Relaxed point defects in ZnIn2SeS3 (P1)

Each is one defect in a periodic cell, named by the atoms that it adds and removes. Nearby atoms may have rearranged, and its site needn't be the most stable one. Unless it was free, the lattice is the bulk crystal's, which may come from another functional.

One S vacancy (In14S20Se7Zn7, charge +2), relaxed in r2SCAN+rVV10:
48
Lattice="2.7448 -8.2963 -5.6538 8.3105 2.7779 -5.6344 5.4736 0.0653 11.2007" pbc="T T T"
S 7.021 -6.814 -7.108
S 9.494 -4.146 -7.129
In 10.952 -5.487 -5.672
In 5.493 -5.431 -5.667
Zn 8.279 -2.783 -5.675
S 12.311 -3.972 -4.262
Se 4.22 -7.134 -4.191
S 6.888 -3.963 -4.218
S 6.861 1.65 -4.231
Se 4.292 -1.585 -4.071
Se 9.832 -1.596 -4.147
In 8.7 0.467 -3.23
In 2.709 -5.516 -2.863
In 13.758 -5.451 -2.896
In 8.214 -5.503 -2.81
S 4.327 -4.135 -1.561
S 9.856 -4.105 -1.555
S 6.71 -6.957 -1.506
S 1.23 -1.406 -1.476
S 12.266 -1.384 -1.506
S 9.822 1.463 -1.353
In 2.807 -2.808 -0.183
Zn 5.388 -5.622 -0.128
Zn 11.071 -5.587 -0.134
In 13.819 -2.696 -0.087
Zn 11.067 -0.047 -0.048
In 8.675 -3.195 0.338
Zn 5.045 0.324 0.305
S 9.598 -6.679 1.319
Se 12.485 -4.309 1.435
S 3.976 -1.31 1.426
S 9.615 -1.224 1.391
Se 6.832 -4.416 1.486
Se 6.96 1.111 1.499
Se 12.528 1.189 1.486
In 11.104 -2.635 2.848
In 5.48 -2.676 2.861
S 6.987 -6.789 4.047
S 9.482 -4.046 4.093
S 9.536 1.361 4.096
S 7.038 -1.278 4.151
S 12.623 -1.217 4.15
Zn 8.178 -8.197 5.425
Zn 8.239 -2.705 5.569
In 5.507 0.043 5.597
In 11.053 0.077 5.569
S 6.817 -3.923 6.968
In 8.208 0.111 8.391

One S vacancy (In14S20Se7Zn7, charge -2), loosely relaxed in r2SCAN+rVV10:
48
Lattice="2.7448 -8.2963 -5.6538 8.3105 2.7779 -5.6344 5.4736 0.0653 11.2007" pbc="T T T"
S 7.008 -7 -7.145
S 9.54 -4.197 -7.053
Zn 2.834 -8.261 -5.654
In 11.045 -5.59 -5.675
In 5.829 -5.099 -5.744
Zn 7.873 -3.284 -5.516
Se 4.343 -6.933 -4.269
S 12.405 -3.998 -4.311
Se 4.287 -1.71 -4.174
Se 9.585 -1.726 -4.203
S 6.967 1.555 -4.219
In 8.209 -4.828 -3.096
In 13.764 -5.463 -2.859
In 2.727 -5.56 -2.824
In 8.279 -0.009 -2.803
S 6.859 -6.687 -1.621
S 4.21 -4.105 -1.458
S 12.287 -1.364 -1.498
S 9.842 1.433 -1.513
S 1.188 -1.47 -1.42
S 6.791 -1.409 -1.396
S 9.979 -4.038 -1.292
Zn 5.49 -5.569 -0.148
Zn 11.039 0.019 -0.085
Zn 11.066 -5.533 0.044
In 2.681 -2.84 0.039
In 8.373 -2.732 0
In 13.778 -2.709 -0.042
Zn 5.479 0.005 -0.021
S 9.643 -6.801 1.379
Se 6.947 -4.352 1.441
S 4.06 -1.262 1.394
S 9.628 -1.095 1.4
Se 12.547 1.271 1.408
Se 6.872 1.28 1.534
Se 12.554 -4.292 1.58
In 5.489 -2.707 2.781
In 10.938 -2.651 2.802
S 9.354 -4.128 3.964
S 6.97 -6.843 4.148
S 6.995 -1.292 4.137
S 12.55 -1.422 4.24
S 9.553 1.404 4.203
Zn 8.213 -2.79 5.464
In 5.485 0.183 5.462
In 11.101 0.056 5.591
S 6.826 -3.947 6.977
In 8.243 -0.055 8.43

One S vacancy (In14S20Se7Zn7, charge -1, atomic moments summing to 0.6 μB), relaxed in r2SCAN+rVV10:
48
Lattice="2.7448 -8.2963 -5.6538 8.3105 2.7779 -5.6344 5.4736 0.0653 11.2007" pbc="T T T"
S 7.015 -6.902 -7.083
S 9.525 -4.209 -7.059
In 11.071 -5.571 -5.679
Zn 2.823 -8.243 -5.649
In 5.851 -5.132 -5.572
Zn 8.026 -3.125 -5.535
S 12.411 -3.988 -4.302
Se 4.342 -6.964 -4.206
Se 9.633 -1.707 -4.154
S 6.953 1.571 -4.23
Se 4.261 -1.639 -4.123
In 8.15 -5.076 -3.119
In 13.794 -5.454 -2.87
In 2.718 -5.548 -2.811
In 8.247 0.013 -2.805
S 6.812 -6.755 -1.607
S 12.286 -1.373 -1.507
S 9.833 1.419 -1.511
S 4.222 -4.116 -1.445
S 9.86 -4.066 -1.444
S 1.203 -1.421 -1.422
S 6.753 -1.406 -1.425
Zn 5.51 -5.556 -0.113
Zn 11.011 -5.532 -0.078
In 13.794 -2.701 -0.056
Zn 11.043 0.011 -0.086
In 2.68 -2.823 0.004
In 8.34 -2.736 -0.045
Zn 5.461 -0.004 -0.026
S 9.616 -6.747 1.348
S 4.051 -1.271 1.391
S 9.63 -1.147 1.372
Se 12.555 1.255 1.406
Se 6.992 -4.354 1.462
Se 12.496 -4.314 1.482
Se 6.922 1.233 1.522
In 5.49 -2.721 2.774
In 10.944 -2.69 2.785
S 6.993 -6.824 4.136
S 9.46 -4.149 4.104
S 7.016 -1.321 4.135
S 9.554 1.398 4.147
S 12.527 -1.422 4.238
Zn 8.223 -2.776 5.52
In 5.511 0.146 5.471
In 11.071 0.075 5.591
S 6.814 -3.946 7
In 8.231 0.063 8.451

One Se vacancy (In14S21Se6Zn7, charge +2), relaxed in r2SCAN+rVV10:
48
Lattice="2.7448 -8.2963 -5.6538 8.3105 2.7779 -5.6344 5.4736 0.0653 11.2007" pbc="T T T"
S 7.081 -7.011 -7.103
S 9.446 -4.167 -7.052
In 5.976 -5.184 -6.033
In 11.097 -5.483 -5.678
Zn 8.243 -2.725 -5.56
S 12.373 -3.924 -4.255
S 6.881 1.552 -4.199
S 6.833 -3.977 -4.139
Se 4.288 -1.646 -4.07
Se 9.801 -1.589 -4.08
In 13.733 -5.494 -2.931
In 8.298 -5.512 -2.796
In 8.267 0.038 -2.78
In 2.324 -5.098 -2.423
S 6.711 -6.916 -1.519
S 9.82 -4.072 -1.485
S 6.752 -1.416 -1.464
S 12.287 -1.383 -1.512
S 9.819 1.506 -1.531
S 4.266 -4.071 -1.418
S 1.335 -1.513 -1.448
Zn 10.988 -5.526 -0.087
In 13.776 -2.799 -0.13
Zn 11.022 0.03 -0.136
Zn 5.511 -5.562 -0.05
In 8.305 -2.734 -0.049
Zn 5.583 -0.064 0.024
In 2.852 -2.681 0.144
S 9.559 -6.707 1.346
S 9.593 -1.12 1.329
Se 6.991 -4.341 1.483
Se 12.491 -4.338 1.477
S 4.127 -1.119 1.506
Se 7.054 1.197 1.501
Se 12.526 1.166 1.452
In 11.006 -2.59 2.669
In 5.52 -2.707 2.835
S 7.026 -6.893 4.07
S 9.542 -4.115 4.063
S 9.5 1.402 4.139
S 7.064 -1.289 4.152
S 12.535 -1.288 4.16
Zn 13.457 2.404 5.21
Zn 8.325 -2.693 5.509
In 5.5 0.034 5.566
In 10.983 0.061 5.576
S 6.87 -3.995 6.832
In 8.189 0.071 8.338

One Se vacancy (In14S21Se6Zn7, charge -2), loosely relaxed in r2SCAN+rVV10:
48
Lattice="2.7448 -8.2963 -5.6538 8.3105 2.7779 -5.6344 5.4736 0.0653 11.2007" pbc="T T T"
S 7.159 -6.798 -7.2
S 9.45 -4.207 -6.965
In 11.012 -5.479 -5.618
Zn 8.204 -2.835 -5.607
In 5.344 -5.918 -5.4
Zn 2.842 -7.911 -5.308
S 6.813 -3.979 -4.191
S 12.446 -3.979 -4.24
Se 9.788 -1.565 -4.17
S 6.95 1.574 -4.207
In 2.697 -6.131 -3.25
In 8.226 -5.439 -2.891
In 13.857 -5.419 -2.799
In 8.321 0.075 -2.832
S 4.071 -4.39 -1.678
S 6.752 -6.926 -1.525
S 9.811 -4.1 -1.491
S 6.82 -1.374 -1.483
S 12.261 -1.278 -1.528
S 9.808 1.518 -1.452
S 1.236 -1.102 -1.206
Zn 5.403 -5.534 -0.186
In 2.735 -2.859 -0.248
Zn 11.039 -5.486 -0.072
In 8.33 -2.716 -0.06
In 13.807 -2.56 -0.075
Zn 5.502 0.047 -0.143
Zn 11.045 0.094 -0.071
S 4.07 -1.271 1.205
S 9.616 -6.696 1.33
S 9.675 -1.173 1.34
Se 6.916 -4.338 1.378
Se 12.531 -4.236 1.426
Se 6.989 1.137 1.533
Se 12.578 1.222 1.499
In 5.452 -2.656 2.702
In 11.005 -2.68 2.842
S 9.538 -4.097 4.134
S 6.995 -1.33 4.128
S 7.026 -6.745 4.185
S 12.564 -1.261 4.159
S 9.579 1.437 4.175
Zn 8.23 -2.803 5.509
In 5.543 0.067 5.571
In 11.081 0.075 5.635
S 6.899 -3.964 7.019
Se 9.663 -1.528 7.086
In 8.282 0.165 8.473

One Se vacancy (In14S21Se6Zn7, charge -1, atomic moments summing to 0.6 μB), relaxed in r2SCAN+rVV10:
48
Lattice="2.7448 -8.2963 -5.6538 8.3105 2.7779 -5.6344 5.4736 0.0653 11.2007" pbc="T T T"
Zn 10.968 -5.391 -11.072
S 9.601 -4.167 -7.157
S 6.96 -6.766 -6.985
Zn 8.321 -2.834 -5.758
In 11.041 -5.477 -5.694
In 5.333 -5.63 -5.325
S 12.436 -3.977 -4.273
S 6.922 -3.915 -4.245
Se 9.811 -1.592 -4.207
S 6.871 1.531 -4.122
In 2.968 -6.035 -3.352
In 8.265 -5.428 -2.881
In 13.823 -5.435 -2.836
In 8.346 0.022 -2.831
S 4.18 -4.315 -1.669
S 6.748 -6.898 -1.555
S 9.806 -4.057 -1.486
S 6.782 -1.349 -1.469
S 12.27 -1.33 -1.496
S 9.841 1.471 -1.476
S 1.228 -1.185 -1.238
Zn 5.438 -5.524 -0.161
In 2.795 -2.858 -0.224
Zn 11.009 -5.479 -0.085
Zn 5.48 0.035 -0.076
Zn 11.035 0.044 -0.056
In 8.294 -2.706 -0.048
In 13.8 -2.608 -0.029
S 9.576 -6.68 1.323
S 4.064 -1.276 1.269
Se 6.939 -4.345 1.421
S 9.649 -1.188 1.373
Se 12.501 -4.284 1.459
Se 7.012 1.177 1.498
Se 12.573 1.215 1.484
In 5.451 -2.689 2.744
In 10.99 -2.698 2.841
S 6.998 -1.32 4.13
S 12.546 -1.257 4.137
S 7.003 -6.785 4.189
S 9.498 -4.098 4.183
S 9.555 1.438 4.171
In 5.516 0.071 5.549
Zn 8.189 -2.752 5.561
In 11.048 0.061 5.612
S 6.927 -4.019 7.047
Se 9.647 -1.49 7.135
In 8.213 0.201 8.48

One Zn vacancy (In14S21Se7Zn6, charge -1, atomic moments summing to 0.6 μB), relaxed in r2SCAN+rVV10:
48
Lattice="2.7448 -8.2963 -5.6538 8.3105 2.7779 -5.6344 5.4736 0.0653 11.2007" pbc="T T T"
S 7.095 -6.855 -7.138
S 9.53 -4.175 -7.102
In 5.555 -5.576 -5.681
In 11.061 -5.505 -5.678
Zn 8.293 -2.777 -5.686
Se 4.226 -7.299 -4.264
S 6.869 -4.009 -4.263
S 12.394 -3.978 -4.269
S 6.936 1.597 -4.181
Se 9.789 -1.587 -4.148
In 2.737 -5.613 -2.918
In 8.23 0.061 -2.862
In 8.252 -5.485 -2.844
In 13.83 -5.375 -2.77
S 6.71 -6.911 -1.513
S 4.212 -4.155 -1.513
S 9.791 -4.1 -1.481
S 6.778 -1.418 -1.469
S 12.245 -1.331 -1.46
S 9.799 1.421 -1.457
S 1.239 -1.034 -1.128
Zn 5.45 -5.527 -0.077
Zn 11.022 -5.537 -0.091
In 2.707 -2.728 -0.102
In 13.82 -2.717 -0.118
Zn 5.509 -0.023 -0.082
In 8.297 -2.731 -0.036
Zn 11.02 0.045 -0.027
S 9.603 -6.734 1.326
S 4.134 -1.267 1.35
S 9.62 -1.189 1.388
Se 6.988 -4.372 1.465
Se 12.489 -4.3 1.452
Se 6.997 1.164 1.493
Se 12.528 1.234 1.515
In 5.471 -2.749 2.791
In 11.019 -2.67 2.802
S 7.021 -6.762 4.138
S 9.501 -4.121 4.131
S 7.004 -1.334 4.144
S 9.548 1.408 4.144
S 12.539 -1.262 4.159
Zn 8.226 -2.756 5.551
In 5.503 0.037 5.576
In 11.105 0.167 5.648
S 6.824 -3.957 6.993
Se 9.715 -1.535 7.073
In 8.224 0.07 8.433

One In vacancy (In13S21Se7Zn7, charge -3), relaxed in r2SCAN+rVV10:
48
Lattice="2.7448 -8.2963 -5.6538 8.3105 2.7779 -5.6344 5.4736 0.0653 11.2007" pbc="T T T"
S 9.556 -4.081 -7.099
S 7.035 -6.788 -7.01
In 11.01 -5.49 -5.718
Zn 8.184 -2.841 -5.623
Se 4.343 -7.011 -4.313
S 12.395 -3.98 -4.294
S 6.791 -3.949 -4.268
S 6.916 1.528 -4.251
Se 9.785 -1.562 -4.163
In 2.836 -5.592 -2.952
In 8.156 -5.383 -2.983
In 13.746 -5.461 -2.843
In 8.267 0.038 -2.832
S 6.757 -6.883 -1.508
S 4.246 -4.103 -1.481
S 9.787 -4.135 -1.479
S 1.244 -1.391 -1.479
S 12.3 -1.349 -1.486
S 9.808 1.436 -1.466
S 6.795 -1.374 -1.43
Zn 5.467 -5.522 -0.114
Zn 11 -5.526 -0.065
In 2.76 -2.72 -0.06
In 8.328 -2.735 -0.055
Zn 11.017 0.012 -0.065
Zn 5.466 0.08 -0.104
In 13.809 -2.697 -0.031
Zn 0.099 0.014 0.042
S 9.613 -6.723 1.372
Se 6.972 -4.361 1.45
S 4.128 -1.22 1.373
S 9.678 -1.228 1.368
Se 12.483 -4.312 1.469
Se 7.012 1.2 1.508
Se 12.518 1.234 1.462
In 5.497 -2.702 2.772
In 10.905 -2.809 2.93
S 6.958 -6.863 4.148
S 12.524 -1.297 4.11
S 9.452 -4.204 4.17
S 6.992 -1.311 4.164
S 9.518 1.385 4.164
Zn 8.258 -2.84 5.48
In 11.044 0.017 5.596
In 5.532 0.097 5.578
S 6.811 -3.935 7.004
Se 9.644 -1.534 7.075
In 8.34 0.197 8.538

One In vacancy (In13S21Se7Zn7, charge -2, atomic moments summing to 0.6 μB), relaxed in r2SCAN+rVV10:
48
Lattice="2.7448 -8.2963 -5.6538 8.3105 2.7779 -5.6344 5.4736 0.0653 11.2007" pbc="T T T"
S 9.619 -4.106 -7.162
S 6.864 -6.793 -6.893
In 11.029 -5.502 -5.707
Zn 8.235 -2.854 -5.67
Se 4.408 -6.877 -4.497
S 6.825 -3.998 -4.351
S 12.395 -3.977 -4.287
Se 9.794 -1.589 -4.174
S 6.949 1.546 -4.222
In 2.861 -5.528 -2.958
In 8.171 -5.377 -2.979
In 13.742 -5.465 -2.841
In 8.29 0.009 -2.825
S 6.745 -6.87 -1.518
S 4.297 -4.1 -1.482
S 9.782 -4.121 -1.483
S 1.239 -1.42 -1.477
S 12.288 -1.363 -1.473
S 9.821 1.441 -1.481
S 6.771 -1.365 -1.436
Zn 5.489 -5.527 -0.083
Zn 10.988 -5.519 -0.065
In 2.774 -2.744 -0.064
In 8.315 -2.727 -0.056
Zn 11.013 0 -0.055
Zn 5.457 0.08 -0.096
In 13.788 -2.7 -0.007
Zn 0.073 -0.004 0
S 9.592 -6.723 1.365
S 9.675 -1.255 1.396
S 4.116 -1.226 1.374
Se 6.989 -4.344 1.479
Se 12.474 -4.334 1.496
Se 7.012 1.19 1.502
Se 12.511 1.232 1.461
In 5.482 -2.705 2.794
In 10.904 -2.838 2.961
S 12.521 -1.307 4.107
S 6.947 -6.852 4.157
S 9.415 -4.241 4.242
S 6.997 -1.298 4.158
S 9.515 1.391 4.174
Zn 8.233 -2.787 5.512
In 11.067 0.044 5.587
In 5.512 0.094 5.568
S 6.804 -3.921 7.015
Se 9.684 -1.519 7.087
In 8.307 0.173 8.504

One interstitial S atom (In14S22Se7Zn7, charge -2), relaxed in r2SCAN+rVV10:
50
Lattice="2.7448 -8.2963 -5.6538 8.3105 2.7779 -5.6344 5.4736 0.0653 11.2007" pbc="T T T"
S 7.161 -6.876 -7.21
S 9.512 -4.287 -7.141
In 5.638 -5.664 -5.678
In 11.079 -5.575 -5.728
Zn 8.247 -2.937 -5.692
S 12.351 -4.019 -4.281
Se 9.786 -1.655 -4.279
S 6.964 1.435 -4.305
Se 4.247 -7.276 -4.196
S 6.962 -4.195 -4.22
Se 4.422 -1.702 -4.029
In 2.699 -5.679 -2.909
In 13.755 -5.474 -2.861
In 8.285 -0.109 -2.86
In 8.353 -5.74 -2.774
S 10.082 -4.071 -1.675
S 4.177 -4.233 -1.565
S 6.846 -1.573 -1.519
S 12.219 -1.19 -1.494
S 9.768 1.328 -1.512
S 7.36 -5.487 -0.544
In 2.594 -2.828 -0.328
Zn 11.057 -5.502 -0.165
In 13.762 -2.586 -0.205
Zn 5.552 -0.145 -0.216
In 8.261 -3.122 -0.089
Zn 10.906 -0.058 0.016
Zn 5.274 -5.157 0.288
S 3.915 -1.262 0.917
S 9.555 -1.408 1.335
S 9.722 -6.649 1.412
Se 12.604 -4.314 1.363
Se 7.069 1.028 1.377
Se 12.462 1.184 1.482
Se 6.616 -3.839 1.912
In 11.001 -2.81 2.724
In 5.224 -2.041 3.052
S 4.277 0.202 3.605
S 6.973 -6.819 4.087
S 12.545 -1.419 4.097
S 9.549 1.329 4.121
S 9.564 -4.233 4.167
S 7.256 -1.272 4.465
In 11.057 -0.031 5.517
Zn 8.368 -2.839 5.629
In 5.562 0.132 5.683
S 6.853 -4.008 6.974
In 8.337 0.063 8.345
S 6.612 -1.312 9.51
Zn 5.456 -0.005 11.071

One interstitial S atom (In14S22Se7Zn7, charge -1, atomic moments summing to 0.7 μB), loosely relaxed in r2SCAN+rVV10:
50
Lattice="2.7448 -8.2963 -5.6538 8.3105 2.7779 -5.6344 5.4736 0.0653 11.2007" pbc="T T T"
S 7.154 -6.883 -7.176
S 9.514 -4.259 -7.14
In 5.612 -5.644 -5.683
In 11.082 -5.562 -5.745
Zn 8.248 -2.931 -5.676
S 6.939 1.465 -4.283
Se 4.228 -7.236 -4.187
S 6.934 -4.179 -4.2
S 12.257 -4.018 -4.197
Se 9.766 -1.666 -4.218
Se 4.401 -1.711 -4.073
In 2.688 -5.628 -2.901
In 13.769 -5.463 -2.874
In 8.269 -0.07 -2.851
In 8.302 -5.743 -2.804
S 9.924 -4.114 -1.571
S 12.293 -1.195 -1.553
S 4.169 -4.184 -1.54
S 6.821 -1.542 -1.512
S 9.794 1.354 -1.527
S 7.213 -5.842 -0.505
In 2.588 -2.827 -0.231
In 13.788 -2.605 -0.196
Zn 5.584 -0.092 -0.171
Zn 11.066 -5.529 -0.124
In 8.288 -2.979 -0.055
Zn 10.958 -0.042 -0.047
Zn 5.161 -5.256 0.247
S 3.976 -1.262 1.011
S 9.616 -1.332 1.34
S 9.747 -6.707 1.409
Se 12.605 -4.303 1.367
Se 7.105 1.055 1.395
Se 12.478 1.192 1.457
Se 6.721 -3.981 1.762
In 11.032 -2.78 2.731
In 5.342 -2.137 2.965
S 4.265 0.274 3.482
S 6.99 -6.811 4.07
S 9.564 -4.22 4.124
S 12.564 -1.396 4.116
S 9.555 1.352 4.118
S 7.25 -1.269 4.357
In 11.062 -0.006 5.522
Zn 13.75 2.796 5.462
Zn 8.358 -2.835 5.575
In 5.573 0.079 5.66
S 6.851 -3.973 6.952
In 8.355 0.035 8.373
S 6.64 -1.313 9.584

One interstitial Se atom (In14S21Se8Zn7, charge -2), loosely relaxed in r2SCAN+rVV10:
50
Lattice="2.7448 -8.2963 -5.6538 8.3105 2.7779 -5.6344 5.4736 0.0653 11.2007" pbc="T T T"
S 7.171 -6.874 -7.199
S 9.516 -4.291 -7.155
In 5.644 -5.658 -5.672
In 11.08 -5.578 -5.739
Zn 8.262 -2.934 -5.707
S 12.385 -4.027 -4.319
Se 9.797 -1.657 -4.291
S 6.96 1.429 -4.319
Se 4.237 -7.278 -4.218
S 6.966 -4.171 -4.229
Se 4.414 -1.701 -4.037
In 2.705 -5.678 -2.915
In 13.744 -5.49 -2.868
In 8.261 -0.136 -2.88
In 8.39 -5.668 -2.773
S 10.14 -4.031 -1.687
S 4.196 -4.247 -1.57
S 6.827 -1.583 -1.522
S 12.198 -1.216 -1.479
S 9.734 1.281 -1.509
S 7.413 -5.418 -0.538
In 2.607 -2.834 -0.343
Zn 11.05 -5.496 -0.168
In 13.76 -2.603 -0.206
Zn 5.568 -0.14 -0.206
In 8.282 -3.089 -0.094
Zn 10.894 -0.071 0.031
Zn 5.31 -5.138 0.296
S 3.929 -1.273 0.904
S 9.721 -6.644 1.421
Se 12.605 -4.325 1.37
S 9.542 -1.406 1.362
Se 7.068 1.046 1.393
Se 12.456 1.14 1.513
Se 6.626 -3.835 1.936
In 11.003 -2.819 2.727
In 5.201 -2.073 3.07
Se 4.144 0.247 3.642
S 6.962 -6.83 4.075
S 12.546 -1.422 4.094
S 9.532 1.325 4.119
S 9.563 -4.234 4.172
S 7.239 -1.266 4.458
Zn 13.758 2.768 5.419
In 11.049 -0.035 5.505
Zn 8.357 -2.836 5.62
In 5.574 0.1 5.735
S 6.852 -4.014 6.966
In 8.347 0.072 8.351
S 6.621 -1.312 9.502

One interstitial Se atom (In14S21Se8Zn7, charge -1, atomic moments summing to 0.7 μB), relaxed in r2SCAN+rVV10:
50
Lattice="2.7448 -8.2963 -5.6538 8.3105 2.7779 -5.6344 5.4736 0.0653 11.2007" pbc="T T T"
S 7.16 -6.882 -7.159
S 9.523 -4.264 -7.16
In 11.096 -5.566 -5.773
In 5.618 -5.631 -5.674
Zn 8.265 -2.917 -5.709
S 6.934 1.439 -4.28
Se 4.201 -7.231 -4.217
S 6.946 -4.139 -4.223
S 12.3 -4.028 -4.247
Se 9.775 -1.672 -4.232
Se 4.391 -1.705 -4.068
In 2.696 -5.615 -2.9
In 13.757 -5.48 -2.875
In 8.242 -0.123 -2.853
In 8.375 -5.651 -2.838
S 10.011 -4.06 -1.595
S 4.188 -4.19 -1.534
S 6.803 -1.582 -1.495
S 12.271 -1.22 -1.527
S 9.769 1.3 -1.537
S 7.299 -5.716 -0.545
In 2.599 -2.828 -0.235
In 13.784 -2.624 -0.183
Zn 5.595 -0.098 -0.166
Zn 11.071 -5.517 -0.128
In 8.274 -3.052 -0.062
Zn 10.931 -0.071 -0.026
Zn 5.219 -5.229 0.264
S 3.99 -1.274 1.024
S 9.58 -1.367 1.34
S 9.747 -6.69 1.42
Se 12.605 -4.318 1.387
Se 7.116 1.067 1.39
Se 12.469 1.177 1.461
Se 6.717 -3.981 1.83
In 11.018 -2.786 2.728
In 5.326 -2.165 3.008
Se 4.12 0.334 3.487
S 6.976 -6.832 4.074
S 9.557 -4.215 4.139
S 12.56 -1.393 4.096
S 9.542 1.344 4.12
S 7.232 -1.244 4.369
In 11.055 -0.019 5.514
Zn 13.733 2.764 5.451
Zn 8.346 -2.822 5.577
In 5.573 0.094 5.69
S 6.847 -3.972 6.949
In 8.358 0.047 8.384
S 6.645 -1.322 9.577

One interstitial Zn atom (In14S21Se7Zn8, charge +2), relaxed in r2SCAN+rVV10:
50
Lattice="2.7448 -8.2963 -5.6538 8.3105 2.7779 -5.6344 5.4736 0.0653 11.2007" pbc="T T T"
S 7.055 -6.865 -7.097
S 9.496 -4.149 -7.111
In 5.604 -5.425 -5.728
In 11.016 -5.423 -5.654
Zn 8.248 -2.758 -5.673
Se 4.106 -7.015 -4.252
S 6.86 -3.958 -4.202
S 12.375 -3.947 -4.244
S 6.859 1.557 -4.216
Se 4.274 -1.628 -4.094
Se 9.792 -1.622 -4.104
In 13.757 -5.467 -2.855
In 8.326 -5.429 -2.886
In 8.191 -0.018 -2.892
In 2.65 -5.402 -2.757
S 4.282 -4.073 -1.463
S 9.811 -4.076 -1.47
S 1.254 -1.419 -1.456
S 12.278 -1.402 -1.502
S 6.795 -6.877 -1.441
S 6.74 -1.39 -1.44
S 9.763 1.394 -1.443
Zn 11.01 -5.529 -0.079
In 13.808 -2.745 -0.058
Zn 5.555 0.069 -0.062
Zn 5.415 -5.487 -0.018
In 2.713 -2.782 -0.035
In 8.311 -2.711 -0.043
Zn 11.089 -0.052 -0.04
S 9.59 -6.706 1.372
S 4.174 -1.272 1.399
S 9.617 -1.159 1.372
Se 7.015 -4.377 1.456
Se 12.498 -4.34 1.474
Se 7.054 1.171 1.51
Se 12.525 1.187 1.488
In 11.014 -2.663 2.759
Zn 2.819 -0.026 2.85
In 5.575 -2.803 2.878
S 7.002 -6.83 4.094
S 9.484 -4.107 4.09
S 7.066 -1.291 4.125
S 12.544 -1.262 4.125
S 9.489 1.399 4.127
Zn 8.267 -2.734 5.541
In 11.002 0.063 5.549
Zn 13.678 2.721 5.461
In 5.601 -0.02 5.651
S 6.806 -3.914 6.946
In 8.25 0.089 8.399

One interstitial Zn atom (In14S21Se7Zn8, charge +1, atomic moments summing to 0.7 μB), relaxed in r2SCAN+rVV10:
50
Lattice="2.7448 -8.2963 -5.6538 8.3105 2.7779 -5.6344 5.4736 0.0653 11.2007" pbc="T T T"
S 7.073 -6.866 -7.114
S 9.471 -4.15 -7.108
In 5.611 -5.437 -5.73
In 11.012 -5.419 -5.65
Zn 8.229 -2.759 -5.682
Se 4.109 -7.036 -4.264
S 6.854 -3.955 -4.202
S 12.371 -3.934 -4.219
S 6.866 1.547 -4.225
Se 4.279 -1.628 -4.093
Se 9.777 -1.629 -4.129
In 13.753 -5.462 -2.854
In 8.32 -5.422 -2.871
In 8.201 -0.024 -2.883
In 2.649 -5.417 -2.757
S 4.284 -4.069 -1.47
S 9.827 -4.056 -1.469
S 1.241 -1.434 -1.485
S 12.279 -1.407 -1.503
S 6.781 -6.867 -1.421
S 6.732 -1.401 -1.438
S 9.774 1.388 -1.441
Zn 11.006 -5.517 -0.078
In 13.811 -2.745 -0.061
Zn 5.557 0.068 -0.064
Zn 5.399 -5.479 -0.01
In 2.72 -2.771 -0.038
In 8.308 -2.712 -0.041
Zn 11.091 -0.056 -0.04
S 9.604 -6.704 1.377
S 4.185 -1.264 1.403
S 9.618 -1.16 1.376
Se 7.015 -4.377 1.458
Se 12.5 -4.34 1.475
Se 7.035 1.168 1.518
Se 12.517 1.185 1.498
In 11.011 -2.667 2.758
In 5.585 -2.786 2.889
Zn 2.828 -0.03 2.858
S 7.008 -6.835 4.097
S 9.485 -4.114 4.082
S 7.091 -1.277 4.138
S 12.534 -1.251 4.118
S 9.478 1.406 4.127
Zn 8.278 -2.737 5.536
In 10.995 0.069 5.547
Zn 13.687 2.704 5.452
In 5.596 -0.017 5.654
S 6.812 -3.913 6.93
In 8.254 0.084 8.406

One interstitial In atom (In15S21Se7Zn7, charge +3), loosely relaxed in r2SCAN+rVV10:
50
Lattice="2.7448 -8.2963 -5.6538 8.3105 2.7779 -5.6344 5.4736 0.0653 11.2007" pbc="T T T"
S 7.017 -6.867 -7.108
S 9.519 -4.128 -7.107
In 11.157 -5.333 -5.753
In 5.519 -5.578 -5.604
Zn 8.319 -2.772 -5.632
Zn 8.301 2.743 -5.589
S 6.813 -3.935 -4.257
S 12.364 -3.901 -4.167
Se 4.223 -7.153 -4.055
Se 9.793 -1.599 -4.069
S 6.889 1.574 -4.125
Se 4.244 -1.618 -4.042
In 13.877 -5.335 -2.871
In 2.74 -5.456 -2.8
In 8.306 0.064 -2.779
In 8.091 -5.333 -2.719
S 6.659 -6.902 -1.473
S 9.785 -4.042 -1.468
S 6.761 -1.384 -1.457
S 4.268 -4.06 -1.424
S 1.176 -1.408 -1.42
S 12.233 -1.384 -1.424
S 9.839 1.474 -1.424
In 8.193 -2.771 -0.052
Zn 5.332 -0.145 -0.144
Zn 11.115 0.129 -0.075
Zn 5.438 -5.487 -0.023
Zn 10.879 -5.398 0.046
In 2.697 -2.748 -0.017
In 13.825 -2.67 -0.012
Se 6.787 1.388 1.326
S 9.548 -6.683 1.409
S 9.756 -1.308 1.37
S 4.027 -1.187 1.436
Se 6.995 -4.371 1.549
Se 12.542 -4.356 1.483
Se 12.554 1.204 1.556
In 5.333 -2.806 2.716
In 8.298 0.033 2.838
In 11.137 -2.815 2.962
S 9.466 -4.162 4.144
S 7.037 -6.786 4.198
S 12.595 -1.242 4.152
S 6.892 -1.411 4.266
S 9.613 1.514 4.297
Zn 8.325 -2.841 5.653
In 11.16 -0.008 5.727
In 5.413 0.155 5.677
S 6.802 -3.884 7.038
In 8.176 0.078 8.449
